Relaxed point defects in N2Zr2C3Hf2Ti (P-6m2)

Each is one defect in a periodic cell, named by the atoms that it adds and removes. Nearby atoms may have rearranged, and its site needn't be the most stable one. Unless it was free, the lattice is the bulk crystal's, which may come from another functional.

Cu in place of one Hf atom (C42CuHf27N28Ti14Zr28), relaxed in r2SCAN:
140
Lattice="-8.0609 -2.7924 0 6.4487 -5.5848 0 0 0 26.7052" pbc="T T T"
N -3.223 -5.579 0.009
N -0.001 -5.578 0.006
N 3.219 -5.59 0.006
N -4.832 -2.796 0.009
N -1.618 -2.794 0.009
N 1.619 -2.795 0.006
N 0 0 0
Zr -1.62 -6.516 1.481
Zr 1.623 -6.516 1.486
Zr -6.445 -3.716 1.481
Zr -3.224 -3.723 1.489
Zr -0.006 -3.732 1.486
Zr 3.22 -3.713 1.486
Zr -1.607 -0.938 1.481
C 0.051 -7.418 2.746
C 4.786 -4.624 2.746
C -0.001 -1.92 2.746
C -1.613 -4.665 2.806
C 1.612 -4.654 2.8
C -4.846 -4.648 2.806
C -3.214 -1.857 2.806
Cu 0 0 3.495
Hf -3.199 -5.616 4.164
Hf -0.029 -5.614 4.156
Hf 3.264 -5.595 4.156
Hf -4.877 -2.799 4.164
Hf -1.598 -2.754 4.164
Hf 1.601 -2.752 4.156
N 1.598 -6.516 5.41
N -3.224 -3.723 5.405
N 0.007 -3.711 5.41
N 3.232 -3.735 5.41
N -1.61 -6.425 5.49
N -6.371 -3.771 5.49
N -1.692 -0.974 5.49
Ti -0.045 -7.474 6.664
Ti -4.831 -4.656 6.722
Ti 1.612 -4.654 6.694
Ti 4.883 -4.679 6.664
Ti -1.613 -4.648 6.722
Ti -3.229 -1.866 6.722
Ti -0.001 -1.809 6.664
C 0 0 7.835
C -3.218 -5.587 7.856
C -0.002 -5.577 7.851
C 3.219 -5.59 7.851
C -4.842 -2.797 7.856
C -1.613 -2.785 7.856
C 1.619 -2.795 7.851
Hf -1.608 -6.515 9.198
Hf 1.606 -6.517 9.195
Hf -6.45 -3.727 9.198
Hf -3.224 -3.723 9.21
Hf 0.002 -3.717 9.195
Hf 3.229 -3.728 9.195
Hf -1.614 -0.928 9.198
C 0.001 -7.448 10.59
C -4.836 -4.656 10.592
C -1.611 -4.652 10.592
C 1.612 -4.654 10.588
C 4.837 -4.653 10.59
C -3.227 -1.861 10.592
C -0.001 -1.861 10.59
Zr -3.226 -5.587 11.868
Zr -0.001 -5.584 11.868
Zr 3.224 -5.586 11.868
Zr -4.838 -2.79 11.868
Zr -1.609 -2.792 11.868
Zr 1.613 -2.792 11.868
Zr 0 0 11.871
N -1.612 -6.516 13.353
N 1.611 -6.515 13.354
N -6.449 -3.723 13.353
N -3.224 -3.723 13.356
N 0.001 -3.723 13.354
N 3.224 -3.724 13.354
N -1.612 -0.93 13.353
Zr -3.224 -5.584 14.841
Zr 0.001 -5.586 14.841
Zr 3.225 -5.584 14.841
Zr -4.836 -2.793 14.841
Zr -1.613 -2.793 14.841
Zr 1.611 -2.793 14.841
Zr 0 0 14.842
C 0 -7.446 16.121
C -4.837 -4.654 16.121
C -1.612 -4.654 16.121
C 1.612 -4.654 16.121
C 4.836 -4.654 16.121
C -3.224 -1.861 16.121
C 0 -1.862 16.121
Hf -1.612 -6.516 17.506
Hf 1.612 -6.516 17.506
Hf -6.449 -3.723 17.506
Hf -3.224 -3.723 17.506
Hf 0 -3.723 17.506
Hf 3.224 -3.723 17.506
Hf -1.612 -0.931 17.506
C -3.224 -5.585 18.866
C 0 -5.585 18.866
C 3.224 -5.584 18.866
C -4.837 -2.792 18.866
C -1.612 -2.792 18.866
C 1.612 -2.792 18.866
C 0 0 18.866
Ti 0 -7.446 20.005
Ti -4.837 -4.653 20.005
Ti -1.613 -4.655 20.005
Ti 1.612 -4.654 20.005
Ti 4.836 -4.654 20.005
Ti -3.223 -1.861 20.005
Ti 0 -1.862 20.005
N -1.612 -6.514 21.289
N 1.612 -6.516 21.289
N -6.448 -3.724 21.289
N -3.224 -3.723 21.29
N 0 -3.723 21.289
N 3.225 -3.723 21.289
N -1.613 -0.931 21.289
Hf -3.224 -5.585 22.586
Hf 0 -5.585 22.585
Hf 3.224 -5.585 22.585
Hf -4.837 -2.793 22.586
Hf -1.612 -2.792 22.586
Hf 1.612 -2.793 22.585
Hf 0 0 22.585
C 0 -7.447 23.91
C -4.837 -4.654 23.91
C -1.612 -4.654 23.91
C 1.612 -4.654 23.912
C 4.837 -4.654 23.91
C -3.225 -1.861 23.91
C 0 -1.861 23.91
Zr -1.611 -6.516 25.239
Zr 1.611 -6.515 25.239
Zr -6.45 -3.724 25.239
Zr -3.224 -3.723 25.248
Zr 0.001 -3.723 25.239
Zr 3.224 -3.724 25.239
Zr -1.612 -0.93 25.239

Cu in place of one Zr atom (C42CuHf28N28Ti14Zr27), relaxed in r2SCAN:
140
Lattice="-8.0609 -2.7924 0 6.4487 -5.5848 0 0 0 26.7052" pbc="T T T"
N 3.254 -5.574 0
N -4.861 -2.772 0
N -1.617 -2.823 0
Zr 1.559 -6.523 1.461
Zr -3.191 -3.765 1.461
Zr -0.027 -3.757 1.454
Zr -6.464 -3.683 1.454
Zr 3.267 -3.73 1.454
Zr -1.592 -0.881 1.461
Cu -1.612 -6.516 2.044
C 0.035 -7.468 2.825
C -4.833 -4.66 2.779
C 1.605 -4.654 2.779
C 4.8 -4.673 2.825
C -1.611 -4.613 2.825
C -3.224 -1.862 2.766
C 0.004 -1.855 2.779
Hf -3.229 -5.587 4.128
Hf 0 -5.58 4.128
Hf 3.224 -5.584 4.125
Hf -4.837 -2.794 4.125
Hf -1.611 -2.792 4.125
Hf 1.612 -2.792 4.112
Hf 0.004 -0.003 4.128
N -1.612 -6.516 5.413
N 1.621 -6.508 5.404
N -6.449 -3.725 5.414
N -3.235 -3.719 5.404
N 0.001 -3.723 5.414
N 3.223 -3.722 5.414
N -1.61 -0.942 5.404
Ti -0.006 -7.453 6.7
Ti -4.843 -4.652 6.704
Ti -1.604 -4.656 6.7
Ti 1.617 -4.65 6.704
Ti 4.834 -4.646 6.7
Ti -3.224 -1.862 6.711
Ti 0.002 -1.868 6.704
C -3.223 -5.584 7.84
C 0 -5.586 7.84
C 3.225 -5.585 7.839
C -4.837 -2.792 7.839
C -1.612 -2.793 7.839
C 1.612 -2.792 7.837
C -0.001 0 7.84
Hf -1.612 -6.516 9.197
Hf 1.611 -6.514 9.197
Hf -6.449 -3.723 9.2
Hf -3.225 -3.725 9.197
Hf 0 -3.724 9.2
Hf 3.225 -3.723 9.2
Hf -1.61 -0.931 9.197
C 0 -7.447 10.585
C -4.837 -4.653 10.585
C -1.612 -4.654 10.585
C 1.613 -4.654 10.585
C 4.836 -4.654 10.585
C -3.224 -1.862 10.584
C -0.001 -1.862 10.585
Zr -3.225 -5.585 11.863
Zr 0 -5.584 11.863
Zr 3.224 -5.585 11.863
Zr -4.836 -2.792 11.863
Zr -1.612 -2.792 11.863
Zr 1.612 -2.792 11.861
Zr 0 0 11.863
N 1.611 -6.516 13.349
N -6.449 -3.723 13.35
N -3.224 -3.724 13.349
N 0 -3.724 13.35
N 3.225 -3.723 13.35
N -1.612 -0.93 13.349
N -1.612 -6.516 13.35
Zr -3.224 -5.585 14.837
Zr 0 -5.585 14.837
Zr 3.225 -5.585 14.836
Zr -4.837 -2.792 14.836
Zr -1.613 -2.793 14.836
Zr 1.612 -2.792 14.836
Zr 0 0 14.837
C 0 -7.447 16.116
C -4.837 -4.654 16.115
C -1.611 -4.654 16.116
C 1.612 -4.653 16.115
C 4.836 -4.654 16.116
C -3.224 -1.862 16.116
C 0.001 -1.862 16.115
Hf -1.612 -6.516 17.502
Hf 1.612 -6.516 17.5
Hf -6.448 -3.723 17.501
Hf -3.224 -3.723 17.5
Hf -0.001 -3.723 17.501
Hf 3.224 -3.724 17.501
Hf -1.612 -0.93 17.5
C -3.225 -5.585 18.861
C 0 -5.584 18.861
C 3.222 -5.586 18.859
C -4.834 -2.793 18.859
C -1.613 -2.79 18.859
C 1.612 -2.792 18.863
C 0.001 0 18.861
Ti -0.001 -7.447 20.004
Ti -4.829 -4.658 19.994
Ti -1.611 -4.655 20.004
Ti 1.605 -4.659 19.994
Ti 4.837 -4.653 20.004
Ti -3.224 -1.862 19.99
Ti -0.001 -1.853 19.994
N -1.612 -6.516 21.294
N 1.611 -6.513 21.288
N -6.452 -3.715 21.283
N -3.226 -3.725 21.288
N -0.005 -3.73 21.283
N 3.233 -3.724 21.283
N -1.61 -0.931 21.288
Hf -1.61 -8.361 22.599
Hf -3.212 -5.594 22.599
Hf -0.015 -5.591 22.599
Hf 3.222 -5.583 22.564
Hf -4.837 -2.796 22.564
Hf -1.609 -2.791 22.564
Hf 1.612 -2.792 22.562
C -0.012 -7.438 23.931
C -4.836 -4.656 23.88
C -1.614 -4.669 23.931
C 1.61 -4.653 23.88
C 4.85 -4.648 23.931
C -3.224 -1.862 23.884
C 0.002 -1.86 23.88
Zr 1.608 -6.51 25.216
Zr -6.455 -3.726 25.222
Zr -3.227 -3.73 25.216
Zr 0.005 -3.727 25.222
Zr 3.225 -3.717 25.222
Zr -1.605 -0.93 25.216
Zr -1.612 -6.516 25.515
N -3.347 -5.509 26.588
N 0.127 -5.516 26.588
N -0.004 -0.144 26.588
N 1.612 -2.792 26.701

Cu in place of one Ti atom (C42CuHf28N28Ti13Zr28), relaxed in r2SCAN:
140
Lattice="-8.0609 -2.7924 0 6.4487 -5.5848 0 0 0 26.7052" pbc="T T T"
N 0.001 -5.583 -0.002
N -8.059 -2.792 -0.002
N -4.834 -2.791 -0.002
N -1.61 -2.791 -0.001
Zr -1.602 -6.508 1.468
Zr 1.615 -6.525 1.468
Zr -6.456 -3.718 1.468
Zr -3.229 -3.72 1.47
Zr 0.003 -3.728 1.47
Zr 3.226 -3.722 1.458
Zr -1.606 -0.925 1.47
C 0.002 -7.445 2.807
C 1.612 -4.662 2.773
C -4.842 -4.647 2.773
C -1.611 -4.648 2.789
C 4.847 -4.65 2.773
C -3.218 -1.863 2.789
C -0.003 -1.863 2.789
Hf -3.24 -5.569 4.121
Hf 3.247 -5.577 4.121
Hf -1.611 -2.791 4.128
Hf 1.609 -2.814 4.121
Hf -1.582 -8.361 4.166
Hf 0.001 -5.616 4.166
Hf -4.863 -2.774 4.166
N -1.692 -6.463 5.334
N 1.699 -6.47 5.334
N -6.451 -3.818 5.334
N -3.236 -3.715 5.415
N 0.002 -3.738 5.415
N 3.226 -3.722 5.392
N -1.597 -0.922 5.415
Ti -1.588 -4.668 6.706
Ti 1.582 -4.655 6.701
Ti 4.856 -4.679 6.701
Ti -4.821 -4.624 6.701
Ti -3.247 -1.873 6.706
Ti 0.004 -1.833 6.706
Cu 0.002 -7.445 7.16
C -3.215 -5.59 7.842
C 3.217 -5.587 7.841
C -1.61 -2.791 7.84
C 1.616 -2.782 7.842
C 0.003 -5.502 7.861
C -4.764 -2.834 7.861
C -0.07 -0.039 7.861
Hf -1.611 -6.517 9.192
Hf 1.612 -6.512 9.192
Hf -6.444 -3.721 9.192
Hf -3.214 -3.731 9.21
Hf 0.005 -3.71 9.21
Hf 3.226 -3.722 9.195
Hf -1.623 -0.933 9.21
C 0.002 -7.445 10.578
C -4.834 -4.656 10.59
C -1.612 -4.653 10.594
C 1.616 -4.651 10.59
C 4.835 -4.652 10.59
C -3.221 -1.859 10.594
C 0.003 -1.863 10.593
Zr -1.61 -8.368 11.87
Zr -3.221 -5.584 11.871
Zr 0.009 -5.588 11.87
Zr 3.225 -5.585 11.871
Zr -4.842 -2.795 11.87
Zr -1.61 -2.791 11.877
Zr 1.614 -2.79 11.871
N 3.226 -3.722 13.35
N -1.61 -6.515 13.351
N 1.613 -6.514 13.351
N -6.446 -3.722 13.351
N -3.221 -3.723 13.354
N 0.002 -3.721 13.354
N -1.611 -0.93 13.354
Zr -3.222 -5.584 14.841
Zr 0.001 -5.583 14.839
Zr 3.226 -5.584 14.841
Zr -8.059 -2.792 14.839
Zr -4.834 -2.791 14.839
Zr -1.61 -2.791 14.842
Zr 1.614 -2.791 14.841
C 0.002 -7.445 16.118
C -4.835 -4.653 16.118
C -1.61 -4.653 16.119
C 1.614 -4.653 16.118
C 4.839 -4.653 16.118
C -3.223 -1.861 16.119
C 0.002 -1.86 16.119
Hf -1.61 -6.515 17.502
Hf 1.614 -6.515 17.502
Hf -6.447 -3.722 17.502
Hf -3.223 -3.722 17.503
Hf 0.002 -3.722 17.503
Hf 3.226 -3.722 17.502
Hf -1.61 -0.93 17.503
C -3.223 -5.584 18.861
C 0.002 -5.584 18.861
C 3.226 -5.584 18.861
C -8.059 -2.791 18.861
C -4.835 -2.791 18.861
C -1.61 -2.791 18.861
C 1.614 -2.791 18.861
Ti 0.002 -7.445 20
Ti -4.835 -4.653 20
Ti -1.61 -4.653 20
Ti 1.614 -4.653 20
Ti 4.838 -4.653 20
Ti -3.223 -1.861 20
Ti 0.002 -1.86 20
N -1.61 -6.515 21.282
N 1.614 -6.515 21.282
N -6.447 -3.722 21.282
N -3.223 -3.722 21.282
N 0.002 -3.722 21.282
N 3.226 -3.722 21.281
N -1.61 -0.93 21.282
Hf -3.222 -5.584 22.577
Hf 0.002 -5.584 22.578
Hf 3.226 -5.584 22.577
Hf -8.059 -2.791 22.578
Hf -4.835 -2.792 22.578
Hf -1.61 -2.791 22.577
Hf 1.614 -2.791 22.577
C 0.002 -7.445 23.903
C -4.835 -4.653 23.901
C -1.61 -4.653 23.903
C 1.614 -4.653 23.901
C 4.838 -4.653 23.901
C -3.223 -1.861 23.903
C 0.002 -1.86 23.903
Zr -1.612 -6.515 25.231
Zr 1.614 -6.513 25.231
Zr -6.446 -3.723 25.231
Zr -3.223 -3.722 25.229
Zr 0.002 -3.722 25.229
Zr 3.226 -3.722 25.226
Zr -1.611 -0.93 25.229
N -3.223 -5.582 26.701
N 3.228 -5.584 26.701
N 1.613 -2.793 26.701

Cu in place of one C atom (C41CuHf28N28Ti14Zr28), relaxed in r2SCAN:
140
Lattice="-8.0609 -2.7924 0 6.4487 -5.5848 0 0 0 26.7052" pbc="T T T"
N 0 0 -0.001
Zr -1.609 -6.517 1.46
Zr 1.615 -6.516 1.461
Zr -6.452 -3.725 1.46
Zr -3.224 -3.723 1.459
Zr -0.002 -3.726 1.461
Zr 3.223 -3.72 1.461
Zr -1.612 -0.927 1.46
C -0.004 -7.453 2.785
C -4.839 -4.654 2.773
C -1.611 -4.656 2.773
C 1.612 -4.654 2.771
C 4.844 -4.654 2.785
C -3.223 -1.859 2.773
C -0.003 -1.855 2.785
Hf -3.209 -5.573 4.096
Hf -0.016 -5.568 4.095
Hf 3.218 -5.607 4.095
Hf -4.834 -2.811 4.096
Hf -1.63 -2.785 4.096
Hf 1.635 -2.787 4.095
Hf 0 0 4.163
N -1.622 -6.499 5.404
N 1.635 -6.509 5.406
N -6.429 -3.723 5.404
N -3.224 -3.723 5.398
N -0.006 -3.746 5.406
N 3.207 -3.706 5.406
N -1.622 -0.947 5.404
Ti 0.234 -7.327 6.582
Ti 4.616 -4.511 6.582
Ti -0.014 -2.124 6.582
Ti -1.628 -4.7 6.7
Ti 1.612 -4.654 6.713
Ti -4.868 -4.617 6.7
Ti -3.177 -1.852 6.7
Cu 0 0 7.647
C -3.24 -5.578 7.841
C 0.003 -5.585 7.844
C 3.223 -5.582 7.844
C -4.824 -2.782 7.841
C -1.61 -2.809 7.841
C 1.61 -2.795 7.844
Hf 1.601 -6.515 9.218
Hf -3.224 -3.723 9.204
Hf 0.006 -3.714 9.218
Hf 3.229 -3.733 9.218
Hf -1.611 -6.425 9.289
Hf -6.371 -3.77 9.289
Hf -1.691 -0.975 9.289
C -0.002 -7.443 10.6
C -4.84 -4.655 10.599
C -1.61 -4.656 10.599
C 1.612 -4.654 10.608
C 4.834 -4.657 10.6
C -3.224 -1.858 10.599
C 0.004 -1.862 10.6
Zr -3.241 -5.58 11.9
Zr 0.007 -5.59 11.898
Zr 3.225 -5.576 11.898
Zr -4.824 -2.78 11.9
Zr -1.608 -2.809 11.9
Zr 1.604 -2.796 11.898
Zr 0 0 11.874
N -1.607 -6.517 13.374
N 1.609 -6.519 13.373
N -6.452 -3.727 13.374
N -3.224 -3.723 13.376
N -0.001 -3.719 13.373
N 3.229 -3.724 13.373
N -1.614 -0.926 13.374
Zr -3.224 -5.585 14.858
Zr -0.001 -5.585 14.859
Zr 3.225 -5.585 14.859
Zr -4.837 -2.793 14.858
Zr -1.612 -2.792 14.858
Zr 1.612 -2.792 14.859
Zr 0 0 14.85
C 0 -7.446 16.132
C -4.836 -4.654 16.134
C -1.612 -4.653 16.134
C 1.612 -4.654 16.134
C 4.837 -4.654 16.132
C -3.225 -1.862 16.134
C 0 -1.861 16.132
Hf -1.612 -6.516 17.516
Hf 1.612 -6.515 17.516
Hf -6.449 -3.723 17.516
Hf -3.224 -3.723 17.516
Hf 0 -3.723 17.516
Hf 3.224 -3.723 17.516
Hf -1.612 -0.931 17.516
C -3.224 -5.585 18.871
C 0 -5.585 18.871
C 3.224 -5.585 18.871
C -4.836 -2.792 18.871
C -1.612 -2.793 18.871
C 1.612 -2.792 18.871
C 0 0 18.87
Ti 0.001 -7.446 20.008
Ti -4.836 -4.654 20.008
Ti -1.612 -4.653 20.008
Ti 1.612 -4.654 20.008
Ti 4.836 -4.654 20.008
Ti -3.225 -1.862 20.008
Ti 0 -1.863 20.008
N -1.612 -6.515 21.286
N 1.612 -6.517 21.285
N -6.449 -3.723 21.286
N -3.224 -3.723 21.286
N -0.001 -3.723 21.285
N 3.225 -3.723 21.285
N -1.612 -0.931 21.286
Hf -3.224 -5.585 22.579
Hf 0 -5.585 22.579
Hf 3.224 -5.585 22.579
Hf -4.837 -2.792 22.579
Hf -1.612 -2.792 22.579
Hf 1.612 -2.792 22.579
Hf 0 0 22.58
C 0 -7.446 23.901
C -4.836 -4.654 23.901
C -1.612 -4.654 23.901
C 1.612 -4.654 23.902
C 4.837 -4.654 23.901
C -3.225 -1.862 23.901
C 0 -1.861 23.901
Zr -1.611 -6.515 25.228
Zr 1.612 -6.516 25.224
Zr -6.449 -3.724 25.228
Zr -3.224 -3.723 25.226
Zr 0 -3.723 25.224
Zr 3.224 -3.723 25.224
Zr -1.613 -0.93 25.228
N -3.226 -5.587 26.695
N -0.006 -5.582 26.699
N 3.225 -5.591 26.699
N -4.838 -2.79 26.695
N -1.609 -2.793 26.695
N 1.617 -2.789 26.699

Cu in place of one N atom (C42CuHf28N27Ti14Zr28), relaxed in r2SCAN:
140
Lattice="-8.0609 -2.7924 0 6.4487 -5.5848 0 0 0 26.7052" pbc="T T T"
Zr -1.612 -6.516 1.494
Zr 1.599 -6.52 1.455
Zr -6.429 -3.726 1.466
Zr -3.214 -3.732 1.455
Zr -0.007 -3.705 1.466
Zr 3.212 -3.739 1.466
Zr -1.61 -0.917 1.455
C -0.001 -7.445 2.796
C -4.827 -4.661 2.793
C -1.613 -4.656 2.796
C 1.601 -4.658 2.793
C 4.839 -4.654 2.796
C -3.224 -1.862 2.767
C 0.002 -1.85 2.793
Hf -3.259 -5.553 4.092
Hf 0.045 -5.571 4.092
Hf 3.214 -5.59 4.1
Hf -4.827 -2.799 4.1
Hf -1.612 -2.781 4.1
Hf 1.612 -2.792 4.137
Hf -0.01 -0.046 4.092
N 1.63 -6.559 5.418
N 3.193 -3.755 5.427
N -6.406 -3.735 5.427
N -3.195 -3.686 5.418
N -0.012 -3.68 5.427
N -1.659 -0.924 5.418
Cu -1.612 -6.516 6.14
Ti 0.298 -7.641 6.701
Ti 4.519 -4.815 6.701
Ti -4.801 -4.721 6.713
Ti 1.536 -4.651 6.713
Ti -1.593 -4.299 6.701
Ti -3.224 -1.862 6.671
Ti 0.041 -1.797 6.713
C -1.601 -8.364 7.787
C -3.219 -5.601 7.787
C -0.017 -5.581 7.787
C 3.158 -5.607 7.888
C -4.785 -2.838 7.888
C 1.612 -2.792 7.855
C -1.598 -2.724 7.888
Hf -1.612 -6.516 9.114
Hf 1.604 -6.519 9.228
Hf -6.442 -3.733 9.22
Hf -3.217 -3.729 9.228
Hf 0.005 -3.712 9.22
Hf 3.212 -3.724 9.22
Hf -1.611 -0.922 9.228
C -0.01 -7.451 10.584
C -4.828 -4.659 10.59
C -1.603 -4.661 10.584
C 1.604 -4.659 10.59
C 4.838 -4.643 10.584
C -3.224 -1.862 10.59
C 0 -1.852 10.59
Zr -1.608 -8.373 11.861
Zr -3.223 -5.59 11.861
Zr -0.005 -5.583 11.861
Zr 3.221 -5.587 11.871
Zr -4.833 -2.794 11.871
Zr -1.613 -2.789 11.871
Zr 1.612 -2.792 11.872
N -1.612 -6.516 13.346
N 1.614 -6.514 13.35
N -3.226 -3.723 13.35
N -1.612 -0.933 13.35
N -6.45 -3.722 13.353
N -0.001 -3.725 13.353
N 3.226 -3.723 13.353
Zr -3.224 -5.584 14.836
Zr 0.001 -5.585 14.836
Zr 3.224 -5.584 14.839
Zr -4.837 -2.793 14.839
Zr -1.612 -2.793 14.839
Zr 1.612 -2.792 14.838
Zr -0.001 0 14.836
C 0 -7.446 16.115
C -4.836 -4.654 16.115
C -1.612 -4.654 16.115
C 1.612 -4.654 16.115
C 4.837 -4.654 16.115
C -3.224 -1.862 16.115
C 0 -1.861 16.115
Hf -1.612 -6.516 17.499
Hf 1.612 -6.516 17.499
Hf -6.449 -3.723 17.498
Hf -3.224 -3.724 17.499
Hf 0 -3.723 17.498
Hf 3.224 -3.723 17.498
Hf -1.612 -0.93 17.499
C -3.224 -5.585 18.856
C 0 -5.585 18.856
C 3.225 -5.585 18.857
C -4.837 -2.792 18.857
C -1.612 -2.793 18.857
C 1.612 -2.792 18.857
C 0 0 18.856
Ti 0.001 -7.447 19.996
Ti -4.836 -4.655 19.996
Ti -1.612 -4.653 19.996
Ti 1.611 -4.654 19.996
Ti 4.835 -4.655 19.996
Ti -3.224 -1.862 19.996
Ti 0 -1.861 19.996
N -1.612 -6.516 21.278
N 1.612 -6.515 21.275
N -6.449 -3.723 21.275
N -3.225 -3.724 21.275
N 0 -3.724 21.275
N 3.225 -3.723 21.275
N -1.612 -0.931 21.275
Hf -3.224 -5.585 22.572
Hf 0 -5.585 22.572
Hf 3.225 -5.585 22.573
Hf -4.837 -2.792 22.573
Hf -1.612 -2.792 22.573
Hf 1.612 -2.792 22.572
Hf 0 0 22.572
C -0.001 -7.446 23.898
C -4.837 -4.654 23.896
C -1.612 -4.655 23.898
C 1.612 -4.653 23.896
C 4.837 -4.653 23.898
C -3.224 -1.862 23.892
C 0.001 -1.862 23.896
Zr -1.612 -6.516 25.232
Zr 1.615 -6.516 25.221
Zr -6.45 -3.723 25.226
Zr -3.225 -3.721 25.221
Zr 0.001 -3.724 25.226
Zr 3.225 -3.722 25.226
Zr -1.614 -0.933 25.221
N -3.222 -5.583 26.7
N 0 -5.588 26.7
N 3.225 -5.583 26.689
N 6.446 -5.584 26.7
N -4.838 -2.792 26.689
N -1.612 -2.794 26.689
N 1.612 -2.792 26.688
